Relaxed point defects in Lu3Al5O12 (Ia-3d)

Each is one defect in a periodic cell, named by the atoms that it adds and removes. Nearby atoms may have rearranged, and its site needn't be the most stable one. Unless it was free, the lattice is the bulk crystal's, which may come from another functional.

Lu in place of one O atom (Al20Lu13O47, charge -1, atomic moments summing to 1.3 μB), relaxed in r2SCAN:
80
Lattice="5.9488 5.9488 -5.9488 5.9488 5.9488 5.9488 5.9488 -5.9488 -5.9488" pbc="T T T"
Al 11.775 -0.078 -11.769
O 11.543 0.688 -10.098
Al 10.371 0.031 -8.948
O 13.109 2.418 -8.587
O 9.207 1.211 -8.422
Al 11.891 3.047 -7.485
O 8.258 3.276 -7.067
O 7.644 -0.347 -6.644
O 10.961 1.903 -6.579
O 6.638 -4.341 -6.502
O 12.542 4.133 -6.274
Al 11.49 0.232 -6.058
Al 8.784 -1.511 -6.022
Lu 14.85 4.473 -5.95
Al 5.96 -0.044 -5.927
Lu 8.841 1.503 -5.875
Al 8.911 4.451 -5.937
Al 11.917 5.928 -5.924
O 6.47 1.755 -5.588
O 9.952 -0.415 -5.4
O 7.724 5.611 -5.344
O 13.641 6.314 -5.294
O 8.22 -2.642 -4.809
O 9.509 3.346 -4.742
Lu 5.92 -2.979 -4.478
Lu 11.776 2.781 -4.502
Al 5.942 2.94 -4.412
O 6.342 -0.65 -4.18
O 11.533 5.391 -4.179
O 8.485 1.214 -3.64
O 15.216 4.743 -3.596
O 9.284 7.193 -3.608
O 4.795 2.326 -3.26
O 7.138 3.624 -3.328
O 13.058 8.31 -3.303
Lu 10.512 0.064 -3.156
Al 8.942 -2.889 -3.037
Al 7.443 -0.004 -2.964
Al 8.895 2.932 -3.036
Al 3.032 2.98 -2.981
Lu 13.349 5.925 -2.986
Lu 7.45 5.986 -2.984
Al 10.39 5.962 -3.021
Lu 4.462 -0.038 -2.894
O 4.75 -2.306 -2.692
O 13.128 3.573 -2.699
O 10.609 2.379 -2.575
O 9.292 4.7 -2.509
O 8.59 -1.168 -2.375
O 2.78 1.265 -2.227
O 5.571 5.392 -1.783
O 6.313 0.562 -1.744
O 11.392 6.543 -1.708
Al 11.943 2.892 -1.594
Lu 5.988 3.02 -1.466
Lu 11.913 8.958 -1.505
O 8.279 2.524 -1.271
O 9.677 8.735 -1.311
O 3.614 3.379 -1.203
O 8.13 6.368 -0.897
O 4.204 -0.395 -0.565
O 10.077 0.385 -0.449
O 11.38 4.088 -0.409
Lu 9.092 4.374 -0.342
Al 9.325 7.467 -0.238
Lu 3.113 1.512 0.056
Al 8.865 1.515 0.051
O 5.371 1.826 0.344
O 6.819 4.163 0.332
O 11.191 10.098 0.528
O 10.136 6.192 0.704
O 8.53 8.395 1.111
O 9.466 2.748 1.183
Lu 7.727 6.223 1.337
Al 6.024 3.057 1.457
O 4.745 3.637 2.485
O 8.425 4.862 2.882
Al 8.862 3.032 3.024
Al 7.226 6.277 3.782
O 6.089 5.155 4.419

Lu in place of one O atom (Al20Lu13O47, charge +2, atomic moments summing to 0.7 μB), loosely relaxed in r2SCAN:
80
Lattice="5.9488 5.9488 -5.9488 5.9488 5.9488 5.9488 5.9488 -5.9488 -5.9488" pbc="T T T"
O 11.585 0.583 -10.13
Al 10.379 -0.007 -8.978
Al 8.981 2.923 -8.962
Al 8.925 -2.961 -8.917
O 13.118 2.37 -8.571
O 9.256 1.197 -8.345
Al 11.914 3.011 -7.46
O 8.344 3.509 -7.101
O 7.657 -0.325 -6.662
O 11.137 1.848 -6.405
O 6.537 -4.181 -6.308
O 12.558 4.168 -6.295
Al 8.804 -1.477 -6.019
Al 11.598 0.063 -6.026
Lu 8.823 1.506 -5.961
Lu 14.848 4.497 -5.981
Al 9.115 4.448 -5.764
O 7.77 5.594 -5.741
O 6.526 1.804 -5.639
O 9.948 -0.34 -5.382
O 13.661 6.329 -5.32
O 8.249 -2.598 -4.792
O 14.284 2.454 -4.761
O 9.562 3.271 -4.663
Lu 5.963 -2.961 -4.496
Al 5.932 3.009 -4.487
Lu 11.801 2.99 -4.463
O 6.337 -0.595 -4.224
O 11.485 5.361 -4.209
O 9.217 7.132 -3.656
O 8.527 1.234 -3.636
O 15.205 4.734 -3.645
O 7.134 3.667 -3.378
O 4.746 2.36 -3.335
O 13.104 8.336 -3.3
Lu 10.436 0.062 -3.065
Al 8.907 -2.911 -3.044
Lu 4.566 0.006 -2.999
Al 7.461 0.01 -3.004
Al 8.879 2.952 -2.957
Lu 13.343 5.949 -3.006
Al 10.372 5.968 -3.008
Lu 7.398 6.019 -2.864
O 4.794 -2.355 -2.674
O 13.101 3.589 -2.661
O 10.637 2.373 -2.576
O 8.574 -1.18 -2.39
O 9.24 4.772 -2.375
O 2.628 1.065 -2.226
O 6.332 0.616 -1.792
O 5.528 5.336 -1.781
O 11.453 6.598 -1.789
Al 2.004 -0.631 -1.717
Al 11.91 2.941 -1.525
Lu 5.949 3.007 -1.505
Lu 11.802 8.92 -1.538
O 9.574 8.645 -1.283
O 8.237 2.611 -1.228
O 3.564 3.347 -1.223
O 4.222 -0.384 -0.635
O 10.079 0.371 -0.619
O 7.745 6.384 -0.615
O 11.296 4.181 -0.404
Lu 9.001 4.428 -0.155
Al 9.067 7.472 -0.164
Al 5.989 0.021 -0.021
Al 11.799 0.038 -0.023
Al 8.889 1.505 -0.021
Lu 3.049 1.566 0.034
Al 11.89 5.948 -0.038
O 5.368 1.819 0.324
O 11.26 10.146 0.323
O 6.636 4.274 0.399
O 10.093 6.287 0.631
O 9.528 2.656 1.153
Al 5.993 3.017 1.472
Lu 7.57 6.342 1.749
O 4.72 3.585 2.527
O 8.612 4.706 2.652
O 6.231 5.307 4.071

Lu in place of one O atom (Al20Lu13O47, charge +4, atomic moments summing to 0.6 μB), loosely relaxed in r2SCAN:
80
Lattice="5.9488 5.9488 -5.9488 5.9488 5.9488 5.9488 5.9488 -5.9488 -5.9488" pbc="T T T"
O 11.582 0.585 -10.163
Al 10.374 -0.012 -9.027
Al 8.995 2.918 -8.968
Al 8.928 -2.942 -8.916
O 13.113 2.319 -8.555
O 9.291 1.196 -8.326
Al 11.925 2.978 -7.439
O 8.36 3.522 -7.12
O 7.692 -0.325 -6.636
O 6.555 -4.168 -6.308
O 11.269 1.793 -6.284
O 12.536 4.195 -6.309
Al 11.652 -0.013 -6.174
Al 8.853 -1.465 -5.991
Lu 8.842 1.503 -5.953
Lu 14.844 4.498 -5.982
Al 9.108 4.46 -5.756
O 7.754 5.593 -5.747
O 6.544 1.8 -5.637
O 10.046 -0.322 -5.374
O 13.659 6.331 -5.325
O 8.267 -2.583 -4.771
O 14.176 2.403 -4.708
O 9.574 3.278 -4.668
Lu 5.974 -2.963 -4.481
Al 5.938 3.022 -4.513
Lu 11.792 3.17 -4.465
O 6.321 -0.602 -4.224
O 11.483 5.376 -4.218
O 15.187 4.731 -3.675
O 9.219 7.123 -3.666
O 8.53 1.216 -3.63
O 4.736 2.378 -3.363
O 7.154 3.654 -3.401
O 13.111 8.343 -3.304
Al 8.889 -2.943 -3.02
Lu 4.57 0.012 -3.02
Al 7.433 0.008 -3.006
Lu 10.329 -0.009 -2.995
Al 8.886 2.939 -2.963
Al 10.379 5.983 -2.996
Lu 13.362 5.986 -2.992
Lu 7.406 5.981 -2.942
O 13.088 3.571 -2.668
O 4.795 -2.376 -2.642
O 10.694 2.319 -2.62
O 8.537 -1.191 -2.371
O 9.259 4.77 -2.368
O 2.6 1.068 -2.273
O 5.541 5.29 -1.863
O 6.317 0.649 -1.802
O 11.48 6.597 -1.789
Al 2.045 -0.656 -1.707
Al 11.907 2.949 -1.511
Lu 5.935 2.973 -1.541
Lu 11.793 8.882 -1.532
O 8.243 2.633 -1.218
O 3.57 3.353 -1.225
O 9.536 8.609 -1.245
O 4.193 -0.359 -0.652
O 10.075 0.366 -0.658
O 7.672 6.326 -0.497
O 11.29 4.187 -0.406
Lu 9.059 4.414 -0.158
Al 8.993 7.456 -0.118
Al 5.985 0.059 -0.036
Al 11.807 0.06 -0.047
Al 8.889 1.502 -0.022
Lu 3.035 1.581 0.033
Al 11.906 5.954 -0.035
O 5.375 1.848 0.324
O 11.28 10.159 0.271
O 6.563 4.394 0.518
O 10.071 6.288 0.63
O 9.545 2.646 1.148
Al 5.968 3.033 1.497
Lu 7.475 6.332 1.878
O 4.698 3.581 2.577
O 8.623 4.72 2.582
O 6.283 5.396 3.953

Al in place of one O atom (Al21Lu12O47, charge +1), loosely relaxed in r2SCAN:
80
Lattice="5.9488 5.9488 -5.9488 5.9488 5.9488 5.9488 5.9488 -5.9488 -5.9488" pbc="T T T"
O 11.512 0.63 -10.164
Al 10.37 -0.006 -8.997
Al 8.969 2.908 -8.924
O 13.13 2.31 -8.555
O 9.234 1.158 -8.354
Al 11.923 2.982 -7.47
O 8.298 3.322 -7.157
O 7.701 -0.376 -6.615
O 11.02 1.868 -6.469
O 6.574 -4.211 -6.353
O 12.564 4.142 -6.29
Al 11.644 0.063 -6.135
Al 8.873 -1.494 -5.95
Al 5.967 -0.054 -5.96
Al 8.867 4.464 -5.959
Lu 14.876 4.456 -5.95
Lu 8.819 1.484 -5.936
Al 17.809 5.942 -5.946
O 6.546 1.767 -5.589
O 10.05 -0.34 -5.339
O 7.707 5.611 -5.323
O 13.68 6.288 -5.325
O 8.294 -2.634 -4.757
O 9.347 3.361 -4.697
Lu 5.963 -2.989 -4.505
Lu 11.478 3.247 -4.546
Al 5.937 2.961 -4.449
O 6.372 -0.636 -4.192
O 11.502 5.426 -4.154
O 8.564 1.205 -3.575
O 15.21 4.705 -3.617
O 9.278 7.16 -3.588
O 13.091 8.305 -3.355
O 4.765 2.329 -3.309
O 7.107 3.606 -3.304
Lu 7.422 5.951 -3.082
Al 8.934 -2.955 -2.995
Lu 4.54 -0.048 -2.974
Al 7.475 -0.019 -2.97
Lu 10.494 0.045 -3.021
Lu 13.367 5.925 -2.989
Al 3.009 2.951 -2.928
Al 8.836 2.968 -2.906
Al 10.377 5.981 -2.921
O 4.816 -2.365 -2.678
O 13.071 3.502 -2.734
O 10.623 2.396 -2.609
O 8.613 -1.201 -2.36
O 9.215 4.804 -2.285
O 2.8 1.124 -2.149
O 5.584 5.367 -1.855
O 6.334 0.589 -1.769
O 11.525 6.57 -1.749
Al 11.906 2.934 -1.534
Lu 5.924 2.979 -1.484
Lu 11.9 8.91 -1.502
O 8.24 2.627 -1.157
O 3.595 3.368 -1.193
O 9.593 8.58 -1.232
O 10.108 0.347 -0.65
O 4.226 -0.457 -0.547
O 11.311 4.139 -0.387
O 7.662 6.428 -0.342
Al 9.129 7.409 -0.075
Al 5.977 0.029 -0.009
Lu 3.039 1.482 0.036
Al 8.918 1.473 -0.012
Lu 8.857 4.436 0.089
O 5.349 1.793 0.337
O 6.489 4.267 0.343
O 11.24 10.106 0.397
O 10.174 6.219 0.614
O 9.554 2.591 1.178
O 8.435 8.389 1.237
Al 5.953 3.009 1.473
Al 7.123 7.094 1.453
O 8.685 4.642 2.446
O 4.753 3.618 2.592
Al 7.617 5.765 3.284
O 6.296 5.216 4.271

Al in place of one O atom (Al21Lu12O47, charge +3), loosely relaxed in r2SCAN:
80
Lattice="5.9488 5.9488 -5.9488 5.9488 5.9488 5.9488 5.9488 -5.9488 -5.9488" pbc="T T T"
O 11.51 0.629 -10.162
Al 10.364 -0.008 -9.007
Al 8.949 2.933 -8.888
O 13.121 2.297 -8.512
O 9.303 1.169 -8.235
Al 11.972 2.945 -7.366
O 8.266 3.316 -7.141
O 7.692 -0.374 -6.577
O 6.58 -4.2 -6.32
O 12.504 4.194 -6.239
O 11.615 1.719 -5.994
Al 8.878 4.477 -5.985
Lu 14.86 4.479 -5.951
Al 8.872 -1.501 -5.945
Al 5.964 -0.067 -5.931
Lu 8.753 1.494 -5.886
O 6.549 1.761 -5.577
O 10.086 -0.329 -5.354
O 7.695 5.595 -5.35
O 13.663 6.313 -5.321
Al 13.062 1.235 -4.887
O 14.328 2.464 -4.81
O 8.279 -2.619 -4.743
O 9.44 3.361 -4.741
Al 5.931 2.975 -4.461
Lu 5.948 -3.003 -4.438
Lu 11.543 3.442 -4.368
O 6.313 -0.678 -4.155
O 11.491 5.516 -4.153
O 8.543 1.185 -3.593
O 15.175 4.728 -3.632
O 9.249 7.169 -3.608
O 4.731 2.342 -3.339
O 7.137 3.578 -3.333
O 13.095 8.29 -3.338
Lu 7.434 5.91 -3.13
Al 8.918 -2.964 -3.003
Lu 4.485 -0.038 -2.953
Al 7.427 -0.025 -2.974
Lu 13.376 5.994 -2.953
Lu 10.365 -0.022 -2.934
Al 2.987 2.979 -2.943
Al 8.857 2.95 -2.93
Al 10.364 6.034 -2.912
O 13.041 3.573 -2.703
O 10.67 2.329 -2.643
O 4.77 -2.443 -2.516
O 8.562 -1.206 -2.341
O 2.649 1.19 -2.313
O 9.265 4.775 -2.335
O 5.593 5.307 -1.909
O 6.311 0.616 -1.781
O 11.503 6.589 -1.718
Lu 5.953 2.885 -1.527
Al 11.899 2.922 -1.497
Lu 11.902 8.944 -1.502
O 9.612 8.611 -1.259
O 8.292 2.612 -1.177
O 3.581 3.362 -1.203
O 4.176 -0.378 -0.603
O 10.099 0.35 -0.637
O 11.279 4.124 -0.367
O 7.779 6.331 -0.393
Al 5.72 5.685 -0.229
Al 9.233 7.403 -0.129
Al 11.862 0.005 -0.005
Al 5.955 0.067 -0.023
Lu 2.984 1.493 0.005
Al 8.919 1.479 0.015
Lu 8.968 4.401 0.036
O 5.317 1.794 0.324
O 6.521 4.173 0.315
O 11.251 10.119 0.368
O 10.196 6.225 0.652
O 9.55 2.591 1.23
Al 5.943 2.961 1.477
O 8.6 4.706 2.406
O 4.749 3.628 2.575
Al 7.493 5.862 3.13
O 6.254 5.304 4.184

Al in place of one O atom (Al21Lu12O47, charge -1), loosely relaxed in r2SCAN:
80
Lattice="5.9488 5.9488 -5.9488 5.9488 5.9488 5.9488 5.9488 -5.9488 -5.9488" pbc="T T T"
O 11.539 0.631 -10.132
Al 10.399 -0.014 -8.969
Al 8.969 2.925 -8.941
O 13.128 2.38 -8.573
O 9.259 1.167 -8.374
Al 11.92 3.025 -7.469
O 8.315 3.296 -7.178
O 7.735 -0.351 -6.599
O 11.023 1.966 -6.437
O 6.603 -4.214 -6.333
O 12.583 4.181 -6.291
Al 8.905 -1.491 -5.966
Al 5.981 -0.06 -5.97
Al 11.831 -0.044 -6.019
Al 8.842 4.456 -5.984
Lu 14.902 4.46 -5.97
Lu 8.893 1.47 -5.948
Al 5.937 5.93 -5.921
O 6.555 1.763 -5.591
O 10.102 -0.37 -5.371
O 7.723 5.612 -5.314
O 13.7 6.303 -5.343
O 8.316 -2.62 -4.768
O 9.275 3.352 -4.718
Lu 11.383 3.357 -4.559
Lu 5.979 -2.977 -4.53
Al 5.936 2.949 -4.457
O 6.389 -0.634 -4.199
Al 12.833 1.267 -4.232
O 11.528 5.507 -4.158
O 8.581 1.2 -3.609
O 15.25 4.704 -3.639
O 9.28 7.186 -3.58
O 13.105 8.296 -3.354
O 4.746 2.316 -3.342
O 7.08 3.605 -3.295
Lu 10.67 0.171 -3.095
Al 8.953 -2.925 -2.988
Lu 4.533 -0.054 -3.011
Al 7.518 -0.026 -2.981
Lu 13.39 5.921 -2.98
Lu 7.431 5.986 -2.979
Al 2.997 2.954 -2.942
Al 8.807 2.978 -2.926
Al 10.383 6.004 -2.924
O 4.815 -2.345 -2.702
O 13.137 3.674 -2.658
O 10.52 2.522 -2.556
O 9.243 4.785 -2.373
O 8.628 -1.201 -2.333
O 2.834 1.101 -2.153
O 6.337 0.583 -1.795
O 5.57 5.356 -1.803
O 11.54 6.564 -1.748
Al 11.951 2.869 -1.617
Lu 5.917 2.949 -1.503
Lu 11.894 8.899 -1.497
O 8.229 2.601 -1.182
O 3.605 3.349 -1.206
O 9.587 8.57 -1.197
O 7.795 6.314 -0.753
O 10.152 0.356 -0.622
O 4.231 -0.481 -0.535
O 11.36 4.121 -0.412
Al 9.027 7.365 -0.08
Al 5.995 0.036 -0.026
Lu 3.032 1.474 0.039
Al 8.944 1.478 -0.033
Lu 8.892 4.435 0.009
O 5.336 1.775 0.324
O 6.575 4.127 0.274
O 11.241 10.1 0.411
O 10.164 6.22 0.602
O 9.56 2.604 1.161
O 8.359 8.325 1.25
Al 5.972 2.98 1.466
O 8.667 4.669 2.44
O 4.774 3.578 2.587
Al 7.575 5.775 3.299
O 6.335 5.138 4.333

Al in place of one O atom (Al21Lu12O47, charge -3), loosely relaxed in r2SCAN:
80
Lattice="5.9488 5.9488 -5.9488 5.9488 5.9488 5.9488 5.9488 -5.9488 -5.9488" pbc="T T T"
O 11.564 0.636 -10.102
Al 10.431 0.032 -8.905
Al 8.958 2.936 -8.874
O 13.096 2.328 -8.494
O 9.271 1.194 -8.306
Al 11.929 2.995 -7.327
O 8.189 3.3 -7.198
O 7.625 -0.393 -6.6
O 10.146 5.45 -6.435
O 6.553 -4.172 -6.335
O 10.719 2.294 -6.342
O 12.581 4.249 -6.231
Al 8.742 -1.563 -5.977
Lu 8.811 1.448 -5.974
Al 8.806 4.402 -6
Al 5.915 -0.025 -5.915
Lu 14.889 4.464 -5.939
Al 11.941 5.981 -5.907
O 6.523 1.773 -5.546
O 9.915 -0.463 -5.351
O 7.695 5.607 -5.365
O 13.707 6.376 -5.333
Al 12.79 1.232 -4.776
O 9.084 3.203 -4.784
O 8.222 -2.671 -4.743
Lu 5.946 -2.985 -4.446
Al 5.89 2.965 -4.432
Lu 11.268 3.452 -4.449
O 6.382 -0.669 -4.163
O 11.559 5.627 -4.106
O 9.271 7.194 -3.663
O 8.533 1.148 -3.539
O 15.251 4.794 -3.518
O 7.071 3.612 -3.27
O 13.09 8.264 -3.337
O 4.822 2.304 -3.211
Lu 10.53 0.064 -3.069
Lu 7.51 5.873 -3.057
Lu 4.51 -0.041 -2.953
Al 8.82 2.896 -2.962
Al 2.99 2.966 -2.96
Lu 13.368 5.93 -2.959
Al 8.916 8.908 -2.952
Al 7.47 -0.073 -2.937
O 9.552 4.519 -2.923
Al 10.28 6.051 -2.747
O 4.834 -2.334 -2.646
O 10.607 2.28 -2.576
O 13.064 3.647 -2.642
O 8.611 -1.234 -2.351
O 2.763 1.136 -2.186
O 5.611 5.329 -1.763
O 6.34 0.57 -1.743
O 11.554 6.625 -1.695
Lu 5.979 2.882 -1.491
Al 11.866 2.953 -1.542
Lu 11.866 8.934 -1.484
O 8.826 6.108 -1.346
O 8.297 2.692 -1.173
O 3.555 3.336 -1.184
O 9.602 8.615 -1.223
O 10.14 0.382 -0.591
O 11.251 4.152 -0.369
Al 11.883 0.019 -0.014
Lu 3.004 1.446 0.022
Al 8.96 1.538 -0.01
Al 5.668 5.574 0.037
Al 8.988 7.377 -0.039
Lu 8.798 4.582 0.248
O 5.276 1.744 0.299
O 6.533 3.991 0.326
O 11.316 10.15 0.39
O 10.215 6.274 0.784
O 9.555 2.622 1.232
O 8.865 8.669 1.209
Al 5.917 2.85 1.504
O 8.641 4.664 2.521
O 4.742 3.552 2.574
Al 7.51 5.946 3.027
O 6.307 5.304 4.197

Al in place of one O atom (Al21Lu12O47, charge +2, atomic moments summing to 0.6 μB), loosely relaxed in r2SCAN:
80
Lattice="5.9488 5.9488 -5.9488 5.9488 5.9488 5.9488 5.9488 -5.9488 -5.9488" pbc="T T T"
O 11.516 0.621 -10.151
Al 10.384 -0.013 -8.976
Al 8.946 2.93 -8.902
O 13.113 2.311 -8.519
O 9.3 1.169 -8.253
Al 11.941 2.936 -7.371
O 8.274 3.302 -7.156
O 7.708 -0.368 -6.562
O 6.577 -4.199 -6.322
O 12.503 4.172 -6.235
O 11.452 1.699 -6.108
Al 8.85 4.47 -5.993
Al 8.88 -1.512 -5.947
Al 5.977 -0.065 -5.924
Lu 8.812 1.479 -5.907
Lu 14.867 4.457 -5.948
O 6.565 1.76 -5.57
O 10.095 -0.372 -5.332
O 7.688 5.598 -5.342
O 13.676 6.3 -5.332
Al 12.977 1.441 -4.871
O 8.279 -2.632 -4.749
O 9.364 3.349 -4.739
Al 5.936 2.967 -4.456
Lu 5.948 -3.001 -4.446
Lu 11.476 3.445 -4.35
O 6.323 -0.68 -4.149
O 11.514 5.564 -4.144
O 8.55 1.177 -3.588
O 15.205 4.73 -3.621
O 9.24 7.168 -3.611
O 4.755 2.326 -3.317
O 7.124 3.59 -3.315
O 13.1 8.282 -3.345
Lu 7.427 5.922 -3.1
Al 8.921 -2.968 -3.002
Lu 4.473 -0.04 -2.956
Al 7.438 -0.033 -2.967
Lu 10.395 -0.017 -2.96
Al 2.983 2.971 -2.958
Al 8.838 2.948 -2.922
Al 10.37 6.049 -2.908
Lu 13.383 5.967 -2.948
O 13.053 3.645 -2.661
O 10.635 2.36 -2.601
O 4.766 -2.43 -2.542
O 8.58 -1.212 -2.345
O 2.625 1.174 -2.345
O 9.262 4.791 -2.329
O 5.601 5.31 -1.861
O 6.312 0.596 -1.773
O 11.509 6.588 -1.707
Lu 5.948 2.89 -1.517
Al 11.909 2.935 -1.5
Lu 11.916 8.934 -1.503
O 9.62 8.589 -1.272
O 8.284 2.608 -1.175
O 3.574 3.344 -1.208
O 4.17 -0.395 -0.594
O 10.111 0.339 -0.638
O 11.288 4.127 -0.357
O 7.748 6.404 -0.371
Al 5.775 5.7 -0.155
Al 9.236 7.397 -0.111
Al 11.869 0.001 -0.013
Al 5.961 0.055 -0.015
Lu 2.972 1.481 -0.013
Al 8.928 1.471 0.005
Lu 8.939 4.419 0.048
O 5.305 1.785 0.316
O 6.553 4.132 0.301
O 11.267 10.111 0.363
O 10.203 6.207 0.649
O 8.519 8.431 1.149
O 9.554 2.589 1.214
Al 5.949 2.943 1.47
O 8.608 4.692 2.387
O 4.758 3.609 2.572
Al 7.453 5.862 3.02
O 6.278 5.304 4.173

Al in place of one O atom (Al21Lu12O47, charge -2, atomic moments summing to 0.5 μB), loosely relaxed in r2SCAN:
80
Lattice="5.9488 5.9488 -5.9488 5.9488 5.9488 5.9488 5.9488 -5.9488 -5.9488" pbc="T T T"
O 11.551 0.628 -10.119
Al 10.415 0.014 -8.934
Al 8.95 2.92 -8.892
O 13.098 2.321 -8.486
O 9.247 1.168 -8.336
Al 11.897 2.998 -7.364
O 8.204 3.293 -7.205
O 7.65 -0.408 -6.593
O 10.793 2.14 -6.37
O 10.147 5.449 -6.426
O 6.556 -4.176 -6.329
O 12.553 4.209 -6.228
Lu 8.811 1.441 -5.995
Al 8.796 4.408 -6.002
Al 8.802 -1.536 -5.947
Al 11.663 -0.133 -5.949
Al 5.937 -0.037 -5.915
Lu 14.867 4.438 -5.925
O 6.539 1.765 -5.55
O 7.688 5.604 -5.362
O 9.98 -0.407 -5.342
O 13.707 6.345 -5.345
O 9.105 3.186 -4.81
O 8.249 -2.65 -4.731
Al 12.968 1.314 -4.648
Lu 5.952 -2.984 -4.454
Al 5.921 2.96 -4.436
Lu 11.245 3.452 -4.443
O 6.379 -0.676 -4.157
O 11.556 5.623 -4.123
O 9.278 7.197 -3.656
O 15.248 4.744 -3.565
O 8.531 1.143 -3.529
O 13.082 8.285 -3.36
O 4.775 2.351 -3.26
O 7.079 3.612 -3.266
Lu 7.504 5.879 -3.078
Lu 4.514 -0.039 -2.96
Lu 10.505 0.054 -3.035
Al 8.818 2.885 -2.955
O 9.591 4.491 -2.95
Lu 13.356 5.924 -2.969
Al 7.458 -0.069 -2.925
Al 2.98 2.961 -2.941
Al 8.913 8.912 -2.946
Al 10.291 6.037 -2.763
O 4.815 -2.341 -2.651
O 13.051 3.629 -2.652
O 10.615 2.258 -2.574
O 8.594 -1.235 -2.321
O 2.783 1.138 -2.154
O 5.621 5.397 -1.769
O 6.317 0.589 -1.748
O 11.563 6.613 -1.701
Al 11.862 2.948 -1.533
Lu 5.935 2.961 -1.482
Lu 11.872 8.92 -1.485
O 8.841 6.063 -1.376
O 8.277 2.7 -1.159
O 3.571 3.359 -1.182
O 9.598 8.605 -1.191
O 10.125 0.359 -0.601
O 11.253 4.151 -0.366
Al 9.032 7.307 -0.097
Al 5.987 0.045 0.035
Al 11.869 0.011 -0.006
Lu 3.011 1.46 0.044
Al 8.949 1.525 -0.016
Lu 8.81 4.557 0.25
O 5.305 1.792 0.301
O 6.51 4.144 0.346
O 11.286 10.126 0.397
O 10.232 6.28 0.776
O 9.556 2.607 1.223
O 8.549 8.529 1.22
Al 5.92 2.934 1.493
O 8.642 4.654 2.523
O 4.736 3.578 2.596
Al 7.534 5.908 3.106
O 6.303 5.278 4.22
